Relaxed surfaces of LuTiO3 (Pnma)

Miller indices refer to the conventional cell with roughly a = 5.6 Å, b = 7.6 Å, c = 5.2 Å. A slab's termination, or an adsorbate's site, needn't be the most stable one. Unless it was free, the lattice is the bulk crystal's, which may come from another functional.

A (100) slab with NH3 added as an adsorbate (3 H, 16 Lu, 1 N, 48 O and 16 Ti atoms, net moment 16 μB), relaxed in r2SCAN+U with the first 24 atoms held:
84
Lattice="5.2606 7.5784 0 -5.2606 7.5784 0 0 0 25.8408" pbc="T T F"
O 1.801 3.976 6.582
O -3.46 7.391 6.582
O 1.8 7.392 6.58
O 1.799 11.553 6.581
O -0.651 5.683 7.029
O -0.649 13.262 7.028
Lu -2.675 9.472 7.192
Lu 2.585 9.473 7.191
Ti 0.131 3.926 7.419
Ti -5.13 7.442 7.418
Ti 0.13 7.441 7.418
Ti 0.13 11.503 7.418
O 0.581 1.895 7.728
Lu -2.647 5.682 7.75
Lu 2.615 5.685 7.748
O 0.581 9.472 7.728
O -1.609 3.314 8.507
O -1.609 8.053 8.508
O 3.651 8.053 8.507
O -1.608 10.891 8.508
O 0.904 4.236 9.236
O -4.357 7.129 9.234
O 0.905 7.129 9.233
O 0.906 11.816 9.233
Lu -0.213 1.883 9.808
Lu -0.207 9.474 9.802
O -1.956 5.682 9.899
O 3.311 5.689 9.903
Ti 2.591 3.805 10.233
Ti -2.667 7.565 10.243
Ti 2.587 11.371 10.244
Ti 2.595 7.566 10.257
O -3.374 9.472 10.504
O 1.882 9.461 10.521
Lu 0.08 5.691 10.708
Lu 0.084 13.265 10.724
O -1.07 3.298 11.331
O -1.047 8.065 11.327
O -1.054 10.903 11.326
O 4.211 8.05 11.356
O 1.558 4.281 11.993
O -3.673 7.088 12
O 1.605 7.087 12.033
O 1.571 11.835 12.007
Lu -2.534 9.495 12.61
Lu 2.728 9.463 12.657
O -0.769 5.693 12.798
O -0.739 13.277 12.862
Ti -0.004 0.009 13.117
Ti -0.059 3.778 13.069
Ti -0.036 7.584 13.077
Ti -0.041 11.342 13.097
O 0.705 1.889 13.402
O 0.677 9.472 13.43
Lu -2.843 5.665 13.52
Lu 2.428 5.615 13.551
O -1.661 3.29 14.139
O -1.691 8.094 14.109
O -1.782 11.033 14.051
O 3.622 8.099 14.201
O 0.992 4.234 14.826
O 1.026 7.073 14.797
O 1.052 11.793 14.824
O -4.245 7.054 14.855
Lu -0.108 2.04 15.496
O -2.027 5.721 15.546
Lu 0.038 9.384 15.604
O 3.117 5.715 15.81
Ti 2.696 7.65 15.88
Ti -2.521 7.728 15.894
Ti -2.543 11.164 15.911
Ti -2.59 3.792 16.072
Lu -0.072 5.664 16.136
Lu 0.015 13.132 16.17
O 2.019 9.364 16.34
O -3.371 9.47 16.285
O -0.871 11.051 16.686
O -0.845 3.649 16.797
O -0.832 7.723 16.77
O 4.56 7.853 16.898
N 1.514 12.359 17.68
H 4.497 8.112 17.822
H -3.078 5.338 18.205
H 1.097 11.718 18.348

A (100) slab (16 Lu, 48 O and 16 Ti atoms, net moment 16 μB), relaxed in r2SCAN+U with the first 24 atoms held:
80
Lattice="5.2606 7.5784 0 -5.2606 7.5784 0 0 0 25.8408" pbc="T T F"
O 1.801 3.976 6.582
O -3.46 7.391 6.582
O 1.8 7.392 6.58
O 1.799 11.553 6.581
O -0.651 5.683 7.029
O -0.649 13.262 7.028
Lu -2.675 9.472 7.192
Lu 2.585 9.473 7.191
Ti 0.131 3.926 7.419
Ti -5.13 7.442 7.418
Ti 0.13 7.441 7.418
Ti 0.13 11.503 7.418
O 0.581 1.895 7.728
Lu -2.647 5.682 7.75
Lu 2.615 5.685 7.748
O 0.581 9.472 7.728
O -1.609 3.314 8.507
O -1.609 8.053 8.508
O 3.651 8.053 8.507
O -1.608 10.891 8.508
O 0.904 4.236 9.236
O -4.357 7.129 9.234
O 0.905 7.129 9.233
O 0.906 11.816 9.233
Lu -0.212 1.895 9.805
Lu -0.212 9.472 9.805
O -1.952 5.683 9.903
O 3.308 5.684 9.902
Ti 2.591 3.801 10.245
Ti -2.67 7.566 10.245
Ti 2.591 7.566 10.245
Ti 2.591 11.379 10.246
O -3.38 9.472 10.513
O 1.881 9.472 10.513
Lu 0.083 5.683 10.718
Lu 0.084 13.261 10.717
O -1.057 3.309 11.337
O -1.057 8.057 11.336
O 4.204 8.058 11.337
O -1.057 10.889 11.337
O 1.573 4.268 12.007
O -3.686 7.099 12.006
O 1.573 7.1 12.007
O 1.573 11.848 12.006
Lu -2.547 9.473 12.625
Lu 2.715 9.472 12.626
O -0.749 5.684 12.831
O -0.749 13.263 12.832
Ti -0.039 3.777 13.098
Ti -0.039 7.59 13.097
Ti 5.221 7.59 13.097
Ti -0.039 11.354 13.098
O 0.678 1.893 13.44
O 0.678 9.474 13.44
Lu -2.843 5.683 13.537
Lu 2.418 5.683 13.538
O -1.725 3.341 14.109
O -1.725 8.028 14.11
O 3.534 8.028 14.111
O -1.726 10.921 14.108
O 1.021 4.263 14.835
O -4.24 7.102 14.835
O 1.021 7.103 14.835
O 1.021 11.84 14.836
Lu -0.017 1.891 15.594
O -2.049 5.683 15.615
O 3.21 5.684 15.616
Lu -0.015 9.471 15.594
Ti -2.499 3.652 15.924
Ti -2.499 7.714 15.924
Ti 2.762 7.714 15.926
Ti -2.501 11.229 15.923
Lu -0.045 5.684 16.151
Lu -0.046 13.26 16.151
O -3.282 9.471 16.313
O 1.98 9.472 16.315
O -0.83 3.601 16.761
O -0.83 7.765 16.762
O 4.431 7.763 16.763
O -0.831 11.179 16.76

A (100) slab with CO added as an adsorbate (1 C, 16 Lu, 49 O and 16 Ti atoms, net moment 12 μB), relaxed in r2SCAN+U with the first 24 atoms held:
82
Lattice="5.2606 7.5784 0 -5.2606 7.5784 0 0 0 25.8408" pbc="T T F"
O 1.801 3.976 6.582
O -3.46 7.391 6.582
O 1.8 7.392 6.58
O 1.799 11.553 6.581
O -0.651 5.683 7.029
O -0.649 13.262 7.028
Lu -2.675 9.472 7.192
Lu 2.585 9.473 7.191
Ti 0.131 3.926 7.419
Ti -5.13 7.442 7.418
Ti 0.13 7.441 7.418
Ti 0.13 11.503 7.418
O 0.581 1.895 7.728
Lu -2.647 5.682 7.75
Lu 2.615 5.685 7.748
O 0.581 9.472 7.728
O -1.609 3.314 8.507
O -1.609 8.053 8.508
O 3.651 8.053 8.507
O -1.608 10.891 8.508
O 0.904 4.236 9.236
O -4.357 7.129 9.234
O 0.905 7.129 9.233
O 0.906 11.816 9.233
Lu -0.215 1.885 9.811
Lu -0.212 9.491 9.814
O -1.958 5.711 9.91
O 3.302 5.69 9.911
Ti -2.675 7.571 10.24
Ti 2.592 11.37 10.242
Ti 2.595 3.805 10.258
Ti 2.584 7.574 10.25
O -3.372 9.466 10.507
O 1.877 9.467 10.512
Lu 0.096 5.665 10.695
Lu 0.079 13.269 10.719
O -1.059 3.322 11.308
O -1.067 10.907 11.344
O 4.193 8.048 11.353
O -1.046 8.103 11.389
O 1.565 4.273 12.033
O -3.702 7.121 11.98
O 1.496 7.099 11.994
O 1.565 11.833 11.969
Lu -2.609 9.483 12.645
Lu 2.675 9.448 12.661
O -0.741 5.758 12.751
O -0.729 13.241 12.864
Ti -0.087 3.766 13.104
Ti -0.132 7.585 13.098
Ti -0.016 11.361 13.122
Ti 5.205 7.608 13.151
Lu -2.884 5.686 13.433
O 0.599 9.463 13.401
O 0.648 1.843 13.456
Lu 2.416 5.755 13.547
O 3.395 7.853 14.019
O -1.631 3.215 14.091
O -1.635 8.12 14.078
O -1.762 10.922 14.114
O 0.89 7.14 14.711
O 1.02 4.269 14.808
O 1.057 11.933 14.777
O -4.158 7.036 14.856
O -1.777 5.666 15.244
Lu -0.134 9.34 15.643
Lu -0.062 2.118 15.681
O 2.908 5.661 15.837
Ti -2.513 11.223 15.789
Ti 2.667 7.864 15.894
Ti -2.671 4.163 16.168
Lu 0.064 5.688 16.228
Ti -2.662 7.178 16.21
O -3.246 9.591 16.232
O 1.912 9.564 16.205
Lu -0.119 13.33 16.233
O 4.332 7.914 16.617
O -0.91 11.142 16.637
O -0.811 3.766 16.786
O -0.927 7.65 16.775
C -3.308 5.526 17.343
O -3.89 6.683 17.722

A (100) slab with CO added as an adsorbate (1 C, 16 Lu, 49 O and 16 Ti atoms, net moment 14 μB), relaxed in r2SCAN+U with the first 24 atoms held:
82
Lattice="5.2606 7.5784 0 -5.2606 7.5784 0 0 0 25.8408" pbc="T T F"
O 1.801 3.976 6.582
O -3.46 7.391 6.582
O 1.8 7.392 6.58
O 1.799 11.553 6.581
O -0.651 5.683 7.029
O -0.649 13.262 7.028
Lu -2.675 9.472 7.192
Lu 2.585 9.473 7.191
Ti 0.131 3.926 7.419
Ti -5.13 7.442 7.418
Ti 0.13 7.441 7.418
Ti 0.13 11.503 7.418
O 0.581 1.895 7.728
Lu -2.647 5.682 7.75
Lu 2.615 5.685 7.748
O 0.581 9.472 7.728
O -1.609 3.314 8.507
O -1.609 8.053 8.508
O 3.651 8.053 8.507
O -1.608 10.891 8.508
O 0.904 4.236 9.236
O -4.357 7.129 9.234
O 0.905 7.129 9.233
O 0.906 11.816 9.233
Lu -0.214 1.892 9.813
Lu -0.208 9.473 9.808
O -1.959 5.658 9.91
O 3.304 5.682 9.902
Ti 2.583 3.801 10.243
Ti -2.671 7.569 10.243
Ti 2.595 7.565 10.249
Ti 2.593 11.371 10.249
O -3.386 9.472 10.509
O 1.898 9.481 10.509
Lu 0.09 5.701 10.711
Lu 0.082 13.252 10.708
O -1.067 8.042 11.333
O 4.196 8.046 11.331
O -1.071 10.88 11.327
O -1.03 3.286 11.398
O 1.509 4.287 11.989
O -3.691 7.104 11.994
O 1.546 7.111 12.014
O 1.569 11.811 11.98
Lu -2.569 9.48 12.629
Lu 2.692 9.443 12.659
O -0.754 5.631 12.792
O -0.722 13.25 12.81
Ti -0.063 3.791 13.12
Ti -0.06 7.582 13.12
Ti 5.224 7.576 13.094
Ti -0.055 11.345 13.107
O 0.635 1.933 13.399
O 0.653 9.48 13.43
Lu -2.879 5.631 13.488
Lu 2.461 5.703 13.555
O -1.805 11.005 14.025
O -1.609 3.251 14.101
O 3.52 7.949 14.083
O -1.714 8.091 14.146
O 0.948 4.329 14.67
O -4.19 7.046 14.775
O 1.005 7.134 14.833
O 1.06 11.824 14.801
O -1.917 5.707 15.411
Lu -0.119 1.906 15.6
Lu 0.08 9.445 15.622
O 3.129 5.642 15.681
Ti -2.549 7.636 15.923
Ti -2.493 11.194 15.88
Ti 2.753 7.693 15.955
Ti -2.578 3.888 16.172
Lu -0.004 5.675 16.184
O -3.29 9.41 16.164
Lu 0.014 13.241 16.227
O 2.08 9.479 16.302
O -0.715 3.628 16.692
O -0.891 7.775 16.699
O 4.425 7.769 16.724
O -0.868 11.081 16.702
C -3.211 5.207 17.434
O -3.397 6.499 17.405

A (100) slab with CO added as an adsorbate (1 C, 16 Lu, 49 O and 16 Ti atoms, net moment 16 μB), relaxed in r2SCAN+U with the first 24 atoms held:
82
Lattice="5.2606 7.5784 0 -5.2606 7.5784 0 0 0 25.8408" pbc="T T F"
O 1.801 3.976 6.582
O -3.46 7.391 6.582
O 1.8 7.392 6.58
O 1.799 11.553 6.581
O -0.651 5.683 7.029
O -0.649 13.262 7.028
Lu -2.675 9.472 7.192
Lu 2.585 9.473 7.191
Ti 0.131 3.926 7.419
Ti -5.13 7.442 7.418
Ti 0.13 7.441 7.418
Ti 0.13 11.503 7.418
O 0.581 1.895 7.728
Lu -2.647 5.682 7.75
Lu 2.615 5.685 7.748
O 0.581 9.472 7.728
O -1.609 3.314 8.507
O -1.609 8.053 8.508
O 3.651 8.053 8.507
O -1.608 10.891 8.508
O 0.904 4.236 9.236
O -4.357 7.129 9.234
O 0.905 7.129 9.233
O 0.906 11.816 9.233
Lu -0.204 1.899 9.805
Lu -0.218 9.469 9.812
O -1.957 5.68 9.902
O 3.301 5.653 9.908
Ti -2.666 7.565 10.248
Ti 2.588 7.566 10.24
Ti 2.586 11.38 10.236
Ti 2.59 3.797 10.259
O -3.365 9.488 10.52
O 1.874 9.476 10.496
Lu 0.081 5.674 10.716
Lu 0.084 13.276 10.71
O -1.067 3.305 11.323
O -1.068 8.041 11.331
O 4.198 8.039 11.305
O -1.032 10.854 11.407
O 1.584 4.255 12.007
O -3.712 7.099 12.003
O 1.557 7.11 11.996
O 1.506 11.855 11.987
Lu 2.676 9.486 12.602
Lu -2.564 9.45 12.665
O -0.728 5.672 12.812
O -0.753 13.195 12.8
Ti -0.05 3.769 13.106
Ti -0.038 7.579 13.107
Ti 5.202 7.587 13.096
Ti -0.064 11.366 13.127
O 0.657 1.905 13.432
O 0.63 9.513 13.413
Lu -2.805 5.692 13.527
Lu 2.395 5.681 13.535
O -1.806 3.411 14.012
O 3.521 8.024 14.025
O -1.737 7.955 14.084
O -1.613 10.833 14.126
O 0.944 11.912 14.67
O 1.066 4.252 14.824
O -4.245 7.119 14.798
O 1.023 7.063 14.827
O 3.278 5.726 15.524
Lu 0.114 1.874 15.627
Lu -0.155 9.48 15.62
O -2.119 5.636 15.651
Ti -2.505 7.662 15.942
Ti 2.758 7.75 15.861
Ti 2.743 11.183 15.863
Ti -2.565 11.43 16.136
Lu -0.055 5.643 16.215
O -3.134 9.439 16.247
O 1.889 9.492 16.207
Lu -0.015 13.293 16.158
O -0.868 3.513 16.678
O -0.833 7.722 16.747
O 4.429 7.79 16.714
O -0.753 11.232 16.726
C 1.778 4.698 17.734
O 1.051 5.449 18.325

A (100) slab with CO added as an adsorbate (1 C, 16 Lu, 49 O and 16 Ti atoms, net moment 16 μB), relaxed in r2SCAN+U with the first 24 atoms held:
82
Lattice="5.2606 7.5784 0 -5.2606 7.5784 0 0 0 25.8408" pbc="T T F"
O 1.801 3.976 6.582
O -3.46 7.391 6.582
O 1.8 7.392 6.58
O 1.799 11.553 6.581
O -0.651 5.683 7.029
O -0.649 13.262 7.028
Lu -2.675 9.472 7.192
Lu 2.585 9.473 7.191
Ti 0.131 3.926 7.419
Ti -5.13 7.442 7.418
Ti 0.13 7.441 7.418
Ti 0.13 11.503 7.418
O 0.581 1.895 7.728
Lu -2.647 5.682 7.75
Lu 2.615 5.685 7.748
O 0.581 9.472 7.728
O -1.609 3.314 8.507
O -1.609 8.053 8.508
O 3.651 8.053 8.507
O -1.608 10.891 8.508
O 0.904 4.236 9.236
O -4.357 7.129 9.234
O 0.905 7.129 9.233
O 0.906 11.816 9.233
Lu -0.203 1.888 9.805
Lu -0.221 9.476 9.807
O -1.954 5.69 9.898
O 3.311 5.683 9.907
Ti 2.59 3.796 10.247
Ti -2.667 7.569 10.249
Ti 2.592 7.561 10.246
Ti 2.59 11.384 10.231
O -3.371 9.466 10.521
O 1.874 9.468 10.491
Lu 0.08 5.69 10.719
Lu 0.084 13.257 10.721
O -1.07 3.305 11.315
O -1.05 8.065 11.349
O 4.206 8.059 11.338
O -1.056 10.906 11.346
O 1.545 4.267 11.985
O -3.664 7.093 12.001
O 1.587 7.096 12.032
O 1.567 11.836 12.006
Lu 2.67 9.499 12.583
Lu -2.517 9.466 12.658
O -0.758 5.679 12.807
O -0.74 13.304 12.863
Ti -0.005 0.017 13.085
Ti -0.066 3.765 13.078
Ti -0.046 7.586 13.114
Ti -0.034 11.361 13.132
O 0.68 1.876 13.407
Lu 2.405 5.592 13.527
Lu -2.839 5.681 13.533
O 0.669 9.492 13.455
O -1.734 3.327 14.06
O 3.533 8.11 14.105
O -1.774 11.03 14.071
O -1.648 8.096 14.177
O 0.997 4.208 14.827
O 1.064 7.039 14.831
O -4.216 7.101 14.835
O 1.034 11.873 14.858
O -2.002 5.623 15.541
Lu 0.093 1.941 15.591
Lu -0.113 9.361 15.619
O 3.114 5.757 15.715
Ti 2.784 7.729 15.731
Ti -2.5 11.229 15.944
Ti 2.742 11.176 15.867
Ti -2.583 7.508 16.133
Lu -0.052 5.623 16.174
O 1.94 9.359 16.232
Lu -0.05 13.273 16.211
O -3.172 9.487 16.264
O -0.861 3.557 16.74
O 4.337 7.863 16.652
O -0.821 11.169 16.713
O -0.775 7.668 16.769
C -3.515 6.657 17.732
O 1.016 13.467 18.306
